Relaxed structures from a DFT study of a 7-layer stack of WSe2 in AbA BcB CaC AbA BcB CaC AbA stacking; sites lettered from the bottom, anions in capitals

They can include metastable forms, forms that only their symmetry keeps from distorting, and reference structures, such as a clean host or a free molecule. Many lattices were held, and may come from another functional.

A free-standing sheet (14 Se and 7 W atoms), relaxed in r2SCAN+rVV10:
21
Lattice="2.8606 -1.6516 0 2.8606 1.6516 0 0 0 57" pbc="T T F"
Se 0 0 7.028
W 1.907 0 8.694
Se 0 0 10.362
Se 1.907 0 13.636
W 3.814 0 15.303
Se 1.907 0 16.971
Se 3.814 0 20.235
W 0 0 21.902
Se 3.814 0 23.57
Se 0 0 26.832
W 1.907 0 28.499
Se 0 0 30.167
Se 1.907 0 33.429
W 3.814 0 35.096
Se 1.907 0 36.764
Se 3.814 0 40.03
W 0 0 41.696
Se 3.814 0 43.365
Se 0 0 46.639
W 1.907 0 48.307
Se 0 0 49.974

A free-standing sheet (14 Se and 7 W atoms), relaxed in rev-vdW-DF2:
21
Lattice="2.857 -1.6495 0 2.857 1.6495 0 0 0 57" pbc="T T F"
Se 0 0 7.148
W 1.905 0 8.834
Se 0 0 10.523
Se 1.905 0 13.703
W 3.809 0 15.389
Se 1.905 0 17.079
Se 3.809 0 20.258
W 0 0 21.945
Se 3.809 0 23.634
Se 0 0 26.812
W 1.905 0 28.499
Se 0 0 30.188
Se 1.905 0 33.367
W 3.809 0 35.054
Se 1.905 0 36.743
Se 3.809 0 39.922
W 0 0 41.609
Se 3.809 0 43.298
Se 0 0 46.479
W 1.905 0 48.166
Se 0 0 49.853

A free-standing sheet (14 Se and 7 W atoms), relaxed in optB86b-vdW:
21
Lattice="2.855 -1.6483 0 2.855 1.6483 0 0 0 57" pbc="T T F"
Se 0 0 7.092
W 1.903 0 8.778
Se 0 0 10.468
Se 1.903 0 13.664
W 3.807 0 15.352
Se 1.903 0 17.042
Se 3.807 0 20.238
W 0 0 21.925
Se 3.807 0 23.615
Se 0 0 26.812
W 1.903 0 28.499
Se 0 0 30.189
Se 1.903 0 33.385
W 3.807 0 35.073
Se 1.903 0 36.763
Se 3.807 0 39.959
W 0 0 41.647
Se 3.807 0 43.336
Se 0 0 46.533
W 1.903 0 48.222
Se 0 0 49.909

A free-standing sheet (14 Se and 7 W atoms), relaxed in LDA:
21
Lattice="2.8167 -1.6262 0 2.8167 1.6262 0 0 0 57" pbc="T T F"
Se 0 0 7.542
W 1.878 0 9.212
Se 0 0 10.886
Se 1.878 0 13.961
W 3.756 0 15.633
Se 1.878 0 17.307
Se 3.756 0 20.393
W 0 0 22.064
Se 3.756 0 23.738
Se 0 0 26.828
W 1.878 0 28.499
Se 0 0 30.173
Se 1.878 0 33.262
W 3.756 0 34.934
Se 1.878 0 36.608
Se 3.756 0 39.694
W 0 0 41.365
Se 3.756 0 43.039
Se 0 0 46.115
W 1.878 0 47.787
Se 0 0 49.458
